Relaxed point defects in HfCuNiSi2 (P4/nmm)

Each is one defect in a periodic cell, named by the atoms that it adds and removes. Nearby atoms may have rearranged, and its site needn't be the most stable one. Unless it was free, the lattice is the bulk crystal's, which may come from another functional.

One interstitial H atom (Cu4HHf4Ni4Si8), relaxed in r2SCAN with the lattice free:
21
Lattice="-3.733 -3.725 0 3.733 7.4499 -9.9287 14.9321 14.8999 -19.8574" pbc="T T T"
Si 14.004 17.691 -28.388
Si 12.143 15.829 -23.589
Hf 10.271 13.966 -22.42
Si 12.14 15.829 -21.302
Cu 10.271 12.104 -19.879
Cu 12.137 13.966 -19.876
Si 6.538 10.241 -18.459
Hf 8.425 12.104 -17.365
Hf 12.116 12.104 -17.365
Si 6.538 10.168 -16.141
Si 10.271 10.314 -16.141
Ni 6.538 8.379 -14.851
Ni 8.404 10.241 -14.937
Si 4.666 8.379 -13.66
Hf 2.805 6.516 -12.491
Si 4.669 8.379 -11.374
Cu 2.805 4.654 -9.962
Cu 4.671 6.516 -9.948
H 2.805 4.654 -6.545
Ni -0.928 0.929 -4.965
Ni 0.938 2.791 -5.008
